Relaxed surfaces of Bi2Te3 (R-3m)

Miller indices refer to the conventional cell with roughly a = 4.4 Å, c = 30.5 Å. A slab's termination, or an adsorbate's site, needn't be the most stable one. Unless it was free, the lattice is the bulk crystal's, which may come from another functional.

A (01-18) slab (12 Bi and 18 Te atoms), relaxed in r2SCAN+rVV10:
30
Lattice="4.3928 0 0 0 14.5925 0 0 0 29.7053" pbc="T T F"
Te 0 4.874 7.301
Bi 2.196 7.037 7.819
Te 0 9.335 7.981
Bi 2.196 11.895 8.677
Te 0 13.861 8.787
Te 2.196 2.091 9.955
Bi 0 4.17 10.178
Te 2.196 6.617 10.715
Bi 0 9.035 11.063
Te 2.196 11.115 11.543
Te 0 14.128 12.652
Bi 2.196 1.687 13.01
Te 0 4.008 13.471
Bi 2.196 6.411 14.129
Te 0 8.493 14.216
Te 2.196 11.481 15.49
Bi 0 13.564 15.576
Te 2.196 1.374 16.234
Bi 0 3.695 16.695
Te 2.196 5.846 17.054
Te 0 8.86 18.163
Bi 2.196 10.94 18.643
Te 0 13.358 18.99
Bi 2.196 1.213 19.527
Te 0 3.291 19.751
Te 2.196 6.114 20.919
Bi 0 8.08 21.029
Te 2.196 10.639 21.725
Bi 0 12.937 21.886
Te 2.196 0.508 22.404

A (01-12) slab (8 Bi and 12 Te atoms), relaxed in r2SCAN+rVV10:
20
Lattice="4.3928 0 0 0 10.7915 0 0 0 28.7193" pbc="T T F"
Te 0 2.589 7.174
Bi 2.196 0.838 8.031
Te 0 8.987 8.729
Bi 2.196 6.962 9.758
Te 0 4.776 10.428
Te 2.196 1.566 10.908
Bi 0 10.318 11.53
Te 2.196 8.05 12.471
Bi 0 5.624 13.226
Te 2.196 3.82 14.229
Te 0 0.713 14.491
Bi 2.196 9.701 15.493
Te 0 7.274 16.248
Bi 2.196 5.007 17.189
Te 0 2.967 17.812
Te 2.196 10.549 18.291
Bi 0 8.363 18.961
Te 2.196 6.338 19.991
Bi 0 3.695 20.688
Te 2.196 1.944 21.545

A (21-31) slab (16 Bi and 24 Te atoms), relaxed in r2SCAN+rVV10:
40
Lattice="10.7915 0 0 -2.6822 11.3085 0 0 0 26.7725" pbc="T T F"
Te 2.422 5.788 7.222
Bi 1.371 3.144 7.99
Te 8.104 11.302 8.279
Te 1.563 9.839 8.536
Bi 0.829 7.109 9.214
Bi 6.799 8.287 9.207
Te 5.685 5.559 9.537
Te -0.792 4.1 9.683
Te 3.357 2.497 10.067
Bi 8.967 1.187 10.333
Bi -0.46 10.951 10.349
Te 4.832 9.664 10.915
Te -1.868 8.087 11.203
Te 2.583 6.578 11.603
Bi 7.334 5.155 11.862
Bi 1.433 3.781 12.124
Te 6.551 2.343 12.349
Te -0.055 0.862 12.644
Te 1.579 10.621 12.825
Bi 6.606 9.203 13.259
Bi 0.61 7.866 13.513
Te 5.636 6.447 13.948
Te -0.839 4.899 14.128
Te 3.346 3.417 14.423
Bi 8.465 1.979 14.648
Bi 2.563 0.606 14.91
Te 4.632 10.491 15.17
Te -1.708 8.982 15.57
Te 2.383 7.405 15.858
Bi 0.93 4.573 16.439
Bi 7.675 6.117 16.424
Te 6.54 3.264 16.706
Te -0.102 1.66 17.089
Te 4.212 0.201 17.235
Bi 0.416 8.782 17.566
Bi 6.386 9.96 17.559
Te 5.652 7.23 18.237
Te -0.889 5.766 18.494
Bi 8.526 2.617 18.783
Te 4.793 11.281 19.55

A (01-15) slab (10 Bi and 15 Te atoms), relaxed in r2SCAN+rVV10:
25
Lattice="4.3928 0 0 2.1964 12.2567 0 0 0 27.9405" pbc="T T F"
Te 2.194 9.021 7.284
Te 2.195 4.395 7.406
Bi 4.391 7.069 7.544
Te 4.393 12.153 7.739
Bi 4.392 2.132 7.75
Bi 2.195 4.769 10.492
Te 4.393 6.889 10.511
Te 4.393 2.314 10.676
Bi 4.393 12.114 10.712
Te 2.195 9.995 10.921
Te 2.195 4.96 13.641
Bi 2.197 10.262 13.913
Te 2.196 0.449 13.97
Bi 4.392 2.893 14.027
Te 4.394 8.194 14.299
Te 4.394 3.159 17.02
Bi 2.197 1.04 17.228
Te 2.196 10.84 17.264
Te 2.196 6.265 17.429
Bi 4.394 8.385 17.449
Te 2.196 1.001 20.201
Bi 2.197 11.022 20.19
Bi 2.198 6.085 20.397
Te 4.394 8.76 20.535
Te 4.396 4.133 20.657

A (1 2 -3 11) slab (16 Bi and 24 Te atoms), relaxed in r2SCAN+rVV10:
40
Lattice="11.6223 0 0 -4.1508 11.7397 0 0 0 25.1113" pbc="T T F"
Te 0.039 5.94 7.33
Bi -2.321 7.62 7.854
Te 6.684 9.804 7.989
Te 7.502 5.401 8.567
Bi 8.099 0.019 8.713
Te 5.756 1.825 8.825
Bi 5.08 7.511 9.061
Te 2.503 9.286 9.249
Te 3.395 4.705 9.821
Bi -0.077 11.498 9.936
Te 1.604 1.286 10.051
Bi 0.85 6.182 10.071
Te -1.648 8.445 10.572
Bi 7.523 10.65 10.805
Te -0.811 3.984 11.189
Te 9.127 0.548 11.416
Bi 8.374 5.688 11.393
Te 5.802 7.84 11.873
Te 6.647 3.371 12.324
Bi 3.294 9.913 12.418
Bi 4.177 5.172 12.693
Te 0.825 11.714 12.788
Te 1.67 7.244 13.239
Te 2.495 2.797 13.696
Bi -0.902 9.396 13.719
Te -3.34 11.1 13.923
Bi -0.052 4.434 14.306
Te 9.119 6.64 14.539
Bi 6.621 8.902 15.04
Te 10.018 2.059 15.06
Bi 7.548 3.587 15.176
Te 4.076 10.38 15.291
Te 4.969 5.799 15.862
Bi 2.391 7.574 16.05
Te 5.866 1.52 16.286
Bi 3.523 3.326 16.398
Te -0.031 9.684 16.545
Te 0.788 5.281 17.122
Bi -1.83 7.464 17.258
Te 7.432 9.145 17.782

A (12-32) slab (16 Bi and 24 Te atoms), relaxed in r2SCAN+rVV10:
40
Lattice="11.6223 0 0 -4.981 10.533 0 0 0 25.7095" pbc="T T F"
Te 9.896 3.606 7.239
Bi 0.607 1.859 7.773
Te -1.631 10.321 7.784
Te 3.392 6.532 8.441
Bi 0.971 8.211 8.411
Te 5.756 3.51 8.552
Bi 8.22 2.029 8.964
Te 5.816 10.265 9.151
Bi -3.221 8.539 9.603
Te -0.812 6.394 9.912
Bi 4.195 1.572 10.117
Te 1.657 3.315 10.101
Te 1.67 9.94 10.655
Bi 4.162 7.643 10.993
Te 6.722 6.195 11.294
Te 9.134 3.226 11.562
Bi 0.004 1.437 11.884
Te -2.488 9.852 12.116
Bi 0.074 7.686 12.423
Te 2.509 5.991 12.836
Te 4.962 3.103 12.873
Bi 7.398 1.408 13.286
Te 4.978 9.775 13.594
Bi 7.467 7.656 13.826
Te -1.662 5.867 14.148
Te 0.749 2.899 14.415
Bi 3.31 1.45 14.717
Te 0.821 9.686 15.054
Te 5.815 5.779 15.608
Bi 3.276 7.521 15.593
Te 8.283 2.7 15.797
Bi 10.692 0.554 16.107
Te -3.326 9.362 16.558
Bi -0.748 7.064 16.745
Te 1.715 5.584 17.157
Bi 6.501 0.882 17.299
Te 4.079 2.562 17.268
Bi 6.865 7.235 17.936
Te 4.121 9.306 17.925
Te -2.425 5.488 18.471

A (31-45) slab (20 Bi and 30 Te atoms), relaxed in r2SCAN+rVV10:
50
Lattice="10.7915 0 0 2.6822 15.6097 0 0 0 27.8414" pbc="T T F"
Te 5.333 11.561 7.312
Te 3.68 0.039 8.287
Bi 3.379 9.657 8.316
Te 4.344 4.228 9.225
Te 11.788 7.194 9.222
Bi 4.496 13.608 9.184
Bi 2.604 2.022 10.114
Te 12.71 11.406 10.127
Te 5.176 8.389 10.272
Bi 9.41 5.092 10.531
Bi 3.182 6.172 11.051
Bi 10.699 9.101 11.197
Te 2.689 15.6 11.328
Te 7.457 2.99 11.355
Te 6.143 12.615 11.444
Te 8.483 7.256 12.235
Te 0.779 4.181 12.263
Bi 4.167 10.49 12.309
Te 4.251 1.177 12.402
Bi 11.249 13.523 12.594
Bi 9.326 1.987 13.294
Te 9.327 11.325 13.318
Bi 4.858 14.771 13.266
Te 5.184 5.386 13.484
Te 1.808 8.378 13.451
Te 2.662 12.488 14.39
Te 10.078 15.48 14.358
Bi 3.254 3.269 14.548
Te 5.935 9.54 14.523
Bi 10.404 6.095 14.576
Bi 4.013 7.342 15.247
Te 8.329 4.079 15.44
Bi 11.095 10.375 15.532
Te 1.009 1.074 15.578
Te 6.779 13.609 15.607
Te 9.118 8.25 16.397
Te 5.123 2.266 16.487
Te 1.781 5.265 16.513
Bi 4.563 11.765 16.645
Bi 12.079 14.694 16.79
Bi 3.17 0.163 17.31
Te 10.086 12.477 17.57
Bi 9.976 3.233 17.727
Te 2.551 9.46 17.715
Te 8.236 1.028 18.617
Te 3.474 13.671 18.619
Bi 10.765 7.258 18.657
Bi 11.882 11.209 19.525
Te 8.899 5.217 19.554
Te 9.929 9.304 20.529

A (31-45) slab (30 Bi and 45 Te atoms), relaxed in r2SCAN+rVV10:
75
Lattice="10.7915 0 0 2.6822 15.6097 0 0 0 33.0444" pbc="T T F"
Te 5.276 11.56 7.314
Bi 3.363 9.626 8.334
Te 3.749 0.017 8.38
Te 4.281 4.227 9.199
Te 11.74 7.219 9.173
Bi 4.481 13.623 9.203
Te 12.688 11.417 10.117
Bi 2.643 2.018 10.157
Te 5.16 8.399 10.322
Bi 9.437 5.049 10.54
Bi 3.116 6.187 11.046
Bi 10.716 9.145 11.234
Te 0.018 0.013 11.306
Te 7.513 2.965 11.288
Te 6.083 12.588 11.455
Te 0.819 4.201 12.324
Te 8.431 7.203 12.282
Bi 4.076 10.476 12.301
Te 4.307 1.119 12.465
Bi 11.353 13.488 12.52
Bi 9.433 2.01 13.275
Te 9.325 11.385 13.272
Te 5.15 5.283 13.449
Te 1.754 8.364 13.374
Bi 4.84 14.742 13.354
Te 6.067 9.454 14.448
Te 2.613 12.533 14.391
Te 10.123 15.533 14.377
Bi 3.3 3.15 14.51
Bi 10.286 6.219 14.474
Te 8.323 4.11 15.399
Te 0.929 1.072 15.532
Bi 4.192 7.245 15.483
Bi 11.114 10.479 15.509
Te 6.92 13.61 15.519
Te 1.788 5.256 16.522
Te 9.153 8.314 16.451
Bi 5.076 11.438 16.484
Te 5.215 2.198 16.593
Bi 11.974 14.683 16.561
Bi 3.254 0.033 17.535
Te 2.647 9.439 17.512
Te 10.13 12.511 17.526
Bi 10.176 3.266 17.561
Te 6.045 6.402 17.645
Bi 11.068 7.361 18.535
Te 8.301 1.057 18.596
Bi 4.082 4.293 18.571
Te 6.927 10.588 18.667
Te 3.646 13.588 18.653
Te 9.218 5.229 19.595
Te 1.823 2.147 19.671
Bi 12.21 11.379 19.691
Bi 4.934 8.501 19.769
Te 7.725 14.736 19.772
Bi 5.697 12.633 20.524
Te 10.061 9.392 20.58
Bi 10.292 0.035 20.743
Te 2.758 6.311 20.72
Te 5.937 3.308 20.762
Te 10.967 13.533 21.59
Te 3.559 10.498 21.739
Bi 3.651 1.366 21.811
Te 6.855 7.546 21.756
Bi 11.252 4.324 21.998
Bi 4.931 5.462 22.504
Te 9.208 2.113 22.722
Bi 11.724 8.494 22.888
Te 4.362 14.704 22.928
Te 10.087 6.284 23.846
Bi 12.569 12.498 23.842
Te 2.628 3.293 23.871
Bi 0.213 0.885 24.71
Te 10.618 10.494 24.664
Te 11.774 14.561 25.73

A (11-29) slab (12 Bi and 18 Te atoms), relaxed in r2SCAN+rVV10:
30
Lattice="7.6086 0 0 -1.2681 12.3872 0 0 0 25.3076" pbc="T T F"
Bi -0.159 10.703 7.535
Te 0.115 3.41 7.91
Te 6.446 8.004 7.872
Te 5.03 12.09 8.187
Bi 5.27 4.646 8.949
Bi 3.932 9.501 9.09
Te 3.875 2.154 9.716
Te 2.529 6.567 9.85
Te 1.27 10.909 10.107
Bi 1.346 3.588 10.503
Bi 0.042 8.212 10.84
Te 6.306 5.346 11.585
Te 0.061 1.029 11.658
Te 5.043 9.715 11.795
Bi 3.66 7.136 12.608
Bi 5.217 2.45 12.7
Te 2.566 12.258 13.512
Te 1.207 8.557 13.65
Te 2.571 4.24 13.723
Bi 1.226 1.374 14.468
Bi -0.078 5.998 14.804
Te 6.338 11.064 15.201
Te 6.347 3.019 15.457
Te 5.001 7.432 15.592
Bi 4.944 0.084 16.217
Bi 3.607 4.94 16.359
Te 2.578 9.883 17.121
Te 2.431 1.581 17.436
Te 1.153 6.176 17.397
Bi 0.159 11.27 17.773

A (1 2 -3 14) slab (18 Bi and 27 Te atoms), relaxed in r2SCAN+rVV10:
45
Lattice="11.6223 0 0 0 12.4519 0 0 0 26.5801" pbc="T T F"
Te 0.065 5.586 7.33
Bi 9.359 7.184 8.015
Te 6.715 9.4 8.43
Te 7.509 4.94 8.504
Bi 5.154 6.999 9.181
Bi 3.936 11.274 9.292
Te 2.525 8.725 9.536
Te 1.586 0.558 9.603
Te 3.401 4.113 9.616
Bi 0.855 5.597 10.129
Bi 11.53 10.81 10.457
Te 10 7.72 10.807
Te 9.062 12.334 10.772
Te 10.827 3.218 10.951
Bi 7.531 9.894 11.326
Bi 8.309 4.856 11.369
Te 5.815 6.992 12.04
Te 4.959 11.46 12.049
Te 6.617 2.527 12.082
Bi 4.14 4.231 12.45
Bi 3.24 8.988 12.676
Te 2.495 1.776 13.283
Te 1.66 6.253 13.29
Te 0.826 10.73 13.297
Bi 0.081 3.519 13.904
Bi 10.803 8.275 14.13
Te 9.984 1.047 14.531
Te 9.128 5.514 14.54
Te 8.326 9.979 14.498
Bi 6.634 7.651 15.211
Bi 7.411 2.612 15.255
Te 4.116 9.288 15.629
Te 5.881 0.173 15.808
Te 4.943 4.786 15.773
Bi 3.413 1.697 16.123
Bi 2.465 6.909 16.451
Te 0.796 3.782 17.044
Te 11.542 8.394 16.964
Te 1.735 11.949 16.977
Bi 11.007 1.233 17.288
Bi 9.789 5.507 17.399
Te 7.434 7.566 18.076
Te 8.228 3.106 18.15
Bi 5.584 5.323 18.565
Te 3.255 6.92 19.25

A (1 2 -3 17) slab (18 Bi and 27 Te atoms), relaxed in r2SCAN+rVV10:
45
Lattice="11.6223 0 0 4.1508 13.2821 0 0 0 26.6352" pbc="T T F"
Te 11.689 5.226 7.327
Bi 9.354 6.743 8.15
Te 7.505 4.463 8.443
Te 6.681 8.903 8.751
Bi 5.131 6.455 9.281
Te 3.364 3.492 9.484
Te 14.134 8.16 9.814
Bi 3.939 10.709 9.805
Bi 12.487 4.986 10.119
Te 13.219 12.441 10.311
Te 10.847 2.544 10.705
Te 10.004 7.047 10.974
Bi 11.532 10.185 10.956
Bi 8.308 4.124 11.286
Te 9.05 11.633 11.287
Bi 7.539 9.146 11.678
Te 6.627 1.732 11.799
Te 5.818 6.187 12.119
Bi 4.141 3.401 12.302
Te 4.966 10.635 12.557
Te 2.481 0.882 12.848
Bi 3.235 8.125 12.968
Te 13.283 5.343 13.318
Bi 11.708 2.562 13.667
Te 12.462 9.805 13.787
Te 9.977 0.052 14.079
Bi 10.802 7.286 14.333
Te 9.125 4.499 14.516
Te 8.316 8.955 14.836
Bi 7.403 1.541 14.958
Bi 6.635 6.563 15.349
Te 10.044 12.336 15.348
Bi 3.411 0.501 15.679
Te 4.939 3.64 15.662
Te 4.096 8.143 15.93
Te 5.875 11.527 16.324
Bi 2.456 5.701 16.517
Te 0.809 2.527 16.821
Bi 15.155 13.259 16.83
Te 11.579 7.195 17.151
Bi 9.812 4.232 17.355
Te 8.262 1.784 17.884
Te 7.437 6.224 18.192
Bi 5.589 3.943 18.485
Te 3.254 5.461 19.308

A (12-38) slab (16 Bi and 24 Te atoms), relaxed in r2SCAN+rVV10:
40
Lattice="11.6223 0 0 3.3206 11.1681 0 0 0 24.69" pbc="T T F"
Te 11.739 6.396 7.302
Te 6.688 10.194 7.542
Bi 9.298 8.039 7.648
Te 9.919 2.898 8.045
Bi 0.604 1.083 8.067
Te 7.513 5.902 8.607
Bi 5.092 8.034 8.848
Te 14.131 9.833 8.863
Te 5.762 2.425 9.181
Bi 8.245 0.911 9.292
Te 3.394 5.343 9.946
Bi 12.476 6.838 10.042
Bi 4.209 0.166 10.261
Te 9.973 9.131 10.276
Te 1.67 1.871 10.695
Te 10.819 4.764 11.404
Bi 8.384 6.485 11.395
Te 5.812 8.67 11.609
Bi 3.3 10.79 11.933
Te 9.124 1.441 12.118
Te 6.649 4.297 12.572
Bi 4.172 6.116 12.757
Te 13.282 8.236 13.081
Te 4.955 0.974 13.286
Bi 10.71 10.421 13.295
Te 2.481 3.867 13.995
Bi 11.564 5.572 14.429
Te 9.12 7.775 14.414
Bi 6.618 10.068 14.648
Te 0.757 0.395 14.744
Bi 7.528 4.827 15.398
Te 10.012 3.312 15.509
Te 4.962 7.073 15.827
Bi 14.001 8.872 15.842
Te 11.581 11.004 16.083
Te 5.854 2.84 16.645
Bi 3.547 4.655 16.623
Bi 9.795 8.866 17.042
Te 12.406 6.712 17.148
Te 7.355 10.51 17.388
